Relaxed structures: Zr2PS2

In Zr2PS2, one S atom in 14 was replaced by N, Se or I. All runs used one cell of 35 atoms, in which the atoms and the lattice relaxed.

Zr2PS2 (R-3m), relaxed in rVV10:
{"group": "R-3m", "cell": {"a": 3.714, "c": 26.741}, "sites": [["P", "3a", 0, 0, 0], ["S", "6c", 0, 0, 0.2199], ["Zr", "6c", 0, 0, 0.3924]]}

Zr2PS2 (R-3m), relaxed in HSE06+D3(BJ):
{"group": "R-3m", "cell": {"a": 3.617, "c": 25.98}, "sites": [["P", "3a", 0, 0, 0], ["S", "6c", 0, 0, 0.218], ["Zr", "6c", 0, 0, 0.393]]}

N substituting for S in Zr2PS2 (R-3m), 1 in 14, relaxed in r2SCAN+D3(BJ):
{"group": "R3", "cell": {"a": 9.711, "c": 26.701}, "sites": [["N", "3a", 0, 0, 0.2438], ["P", "3a", 0, 0, 0.9995], ["P", "9b", 0.0418, 0.8053, 0.6655], ["P", "9b", 0.142, 0.4295, 0.0002], ["S", "3a", 0, 0, 0.7789], ["S", "9b", 0.0477, 0.8087, 0.4455], ["S", "9b", 0.0507, 0.808, 0.8872], ["S", "9b", 0.1408, 0.426, 0.7789], ["S", "9b", 0.1408, 0.4269, 0.2206], ["Zr", "3a", 0, 0, 0.3944], ["Zr", "3a", 0, 0, 0.6061], ["Zr", "9b", 0.0435, 0.8161, 0.0564], ["Zr", "9b", 0.0474, 0.8265, 0.2685], ["Zr", "9b", 0.1442, 0.4265, 0.3934], ["Zr", "9b", 0.1516, 0.4367, 0.6095]]}

N substituting for S in Zr2PS2 (R-3m), 1 in 14, relaxed in rVV10:
{"group": "R3", "cell": {"a": 9.808, "c": 26.794}, "sites": [["N", "3a", 0, 0, 0.7571], ["P", "3a", 0, 0, 0.0004], ["P", "9b", 0.046, 0.2373, 0.6665], ["P", "9b", 0.1385, 0.7085, 0.0012], ["S", "3a", 0, 0, 0.2202], ["S", "9b", 0.0477, 0.2398, 0.4469], ["S", "9b", 0.048, 0.2404, 0.8868], ["S", "9b", 0.1415, 0.717, 0.7804], ["S", "9b", 0.1424, 0.7147, 0.2202], ["Zr", "3a", 0, 0, 0.3939], ["Zr", "3a", 0, 0, 0.6054], ["Zr", "9b", 0.0482, 0.2312, 0.0577], ["Zr", "9b", 0.0508, 0.2398, 0.2731], ["Zr", "9b", 0.1484, 0.71, 0.6095], ["Zr", "9b", 0.1597, 0.7137, 0.3986]]}

N substituting for S in Zr2PS2 (R-3m), 1 in 14, relaxed in HSE06+D3(BJ):
{"group": "R3", "cell": {"a": 9.575, "c": 25.979}, "sites": [["N", "3a", 0, 0, 0.2413], ["P", "3a", 0, 0, 0.9997], ["P", "9b", 0.0406, 0.8045, 0.6654], ["P", "9b", 0.1426, 0.4302, 0.0001], ["S", "3a", 0, 0, 0.7815], ["S", "9b", 0.0482, 0.8088, 0.4481], ["S", "9b", 0.0503, 0.8084, 0.8845], ["S", "9b", 0.1404, 0.4279, 0.2181], ["S", "9b", 0.1411, 0.426, 0.7818], ["Zr", "3a", 0, 0, 0.3958], ["Zr", "3a", 0, 0, 0.6048], ["Zr", "9b", 0.0439, 0.8174, 0.0573], ["Zr", "9b", 0.0478, 0.826, 0.2668], ["Zr", "9b", 0.143, 0.4263, 0.3946], ["Zr", "9b", 0.1527, 0.4381, 0.6089]]}

Se substituting for S in Zr2PS2 (R-3m), 1 in 14, relaxed in r2SCAN+D3(BJ):
{"group": "R3", "cell": {"a": 9.731, "c": 26.773}, "sites": [["P", "3a", 0, 0, 0.0001], ["P", "9b", 0.0485, 0.8104, 0.667], ["P", "9b", 0.143, 0.429, 0], ["S", "3a", 0, 0, 0.7789], ["S", "9b", 0.0472, 0.81, 0.8881], ["S", "9b", 0.0474, 0.8095, 0.4456], ["S", "9b", 0.143, 0.4286, 0.7787], ["S", "9b", 0.1431, 0.4293, 0.2215], ["Se", "3a", 0, 0, 0.2156], ["Zr", "3a", 0, 0, 0.392], ["Zr", "3a", 0, 0, 0.6085], ["Zr", "9b", 0.0477, 0.8072, 0.2756], ["Zr", "9b", 0.0481, 0.8093, 0.0585], ["Zr", "9b", 0.1427, 0.4281, 0.6082], ["Zr", "9b", 0.1428, 0.4284, 0.3918]]}

Se substituting for S in Zr2PS2 (R-3m), 1 in 14, relaxed in rVV10:
{"group": "R3", "cell": {"a": 9.834, "c": 26.879}, "sites": [["P", "3a", 0, 0, 0.9999], ["P", "9b", 0.0473, 0.2376, 0.6666], ["P", "9b", 0.1439, 0.7152, 0.9997], ["S", "3a", 0, 0, 0.2203], ["S", "9b", 0.0472, 0.2374, 0.446], ["S", "9b", 0.0478, 0.2381, 0.8872], ["S", "9b", 0.1427, 0.7139, 0.2203], ["S", "9b", 0.1433, 0.7138, 0.7794], ["Se", "3a", 0, 0, 0.7856], ["Zr", "3a", 0, 0, 0.3919], ["Zr", "3a", 0, 0, 0.6076], ["Zr", "9b", 0.0479, 0.2384, 0.2745], ["Zr", "9b", 0.048, 0.2385, 0.0588], ["Zr", "9b", 0.1405, 0.7144, 0.3913], ["Zr", "9b", 0.1427, 0.7149, 0.6079]]}

Se substituting for S in Zr2PS2 (R-3m), 1 in 14, relaxed in HSE06+D3(BJ):
{"group": "R3", "cell": {"a": 9.576, "c": 26.076}, "sites": [["P", "3a", 0, 0, 0], ["P", "9b", 0.0473, 0.2377, 0.6666], ["P", "9b", 0.144, 0.7153, 0.9997], ["S", "3a", 0, 0, 0.2183], ["S", "9b", 0.0475, 0.2376, 0.4481], ["S", "9b", 0.0477, 0.238, 0.8852], ["S", "9b", 0.1427, 0.7139, 0.2182], ["S", "9b", 0.1433, 0.7139, 0.7814], ["Se", "3a", 0, 0, 0.7871], ["Zr", "3a", 0, 0, 0.3927], ["Zr", "3a", 0, 0, 0.6068], ["Zr", "9b", 0.0479, 0.2384, 0.2737], ["Zr", "9b", 0.048, 0.2387, 0.0596], ["Zr", "9b", 0.1406, 0.7143, 0.392], ["Zr", "9b", 0.1425, 0.7148, 0.6072]]}

I substituting for S in Zr2PS2 (R-3m), 1 in 14, relaxed in r2SCAN+D3(BJ):
{"group": "R3", "cell": {"a": 9.753, "c": 27.197}, "sites": [["I", "3a", 0, 0, 0.2083], ["P", "3a", 0, 0, 0.0001], ["P", "9b", 0.0515, 0.8133, 0.6676], ["P", "9b", 0.1442, 0.4307, 0.9999], ["S", "3a", 0, 0, 0.7771], ["S", "9b", 0.0461, 0.8101, 0.8901], ["S", "9b", 0.0468, 0.8092, 0.4441], ["S", "9b", 0.1425, 0.4284, 0.7764], ["S", "9b", 0.1441, 0.4295, 0.2236], ["Zr", "3a", 0, 0, 0.392], ["Zr", "3a", 0, 0, 0.6099], ["Zr", "9b", 0.0482, 0.7981, 0.2789], ["Zr", "9b", 0.0485, 0.8077, 0.0574], ["Zr", "9b", 0.1419, 0.4267, 0.6091], ["Zr", "9b", 0.1428, 0.4285, 0.3905]]}

I substituting for S in Zr2PS2 (R-3m), 1 in 14, relaxed in rVV10:
{"group": "R3", "cell": {"a": 9.859, "c": 27.271}, "sites": [["I", "3a", 0, 0, 0.2076], ["P", "3a", 0, 0, 0], ["P", "9b", 0.0519, 0.8138, 0.6677], ["P", "9b", 0.1442, 0.4308, 0.9999], ["S", "3a", 0, 0, 0.7782], ["S", "9b", 0.0458, 0.81, 0.8891], ["S", "9b", 0.0465, 0.8089, 0.4451], ["S", "9b", 0.1422, 0.428, 0.7772], ["S", "9b", 0.1441, 0.4295, 0.2226], ["Zr", "3a", 0, 0, 0.3923], ["Zr", "3a", 0, 0, 0.6094], ["Zr", "9b", 0.0485, 0.7975, 0.2786], ["Zr", "9b", 0.0488, 0.8081, 0.0576], ["Zr", "9b", 0.1417, 0.427, 0.6087], ["Zr", "9b", 0.1433, 0.4283, 0.3909]]}

I substituting for S in Zr2PS2 (R-3m), 1 in 14, relaxed in HSE06+D3(BJ):
{"group": "R3", "cell": {"a": 9.598, "c": 26.414}, "sites": [["I", "3a", 0, 0, 0.7935], ["P", "3a", 0, 0, 0.0001], ["P", "9b", 0.0465, 0.2361, 0.6666], ["P", "9b", 0.1475, 0.7187, 0.9991], ["S", "3a", 0, 0, 0.2197], ["S", "9b", 0.0478, 0.2386, 0.8874], ["S", "9b", 0.0485, 0.2377, 0.4463], ["S", "9b", 0.1422, 0.7132, 0.2193], ["S", "9b", 0.1433, 0.7131, 0.7798], ["Zr", "3a", 0, 0, 0.3916], ["Zr", "3a", 0, 0, 0.6065], ["Zr", "9b", 0.0483, 0.2385, 0.2749], ["Zr", "9b", 0.0487, 0.24, 0.0591], ["Zr", "9b", 0.1322, 0.7144, 0.3887], ["Zr", "9b", 0.1411, 0.7155, 0.6083]]}
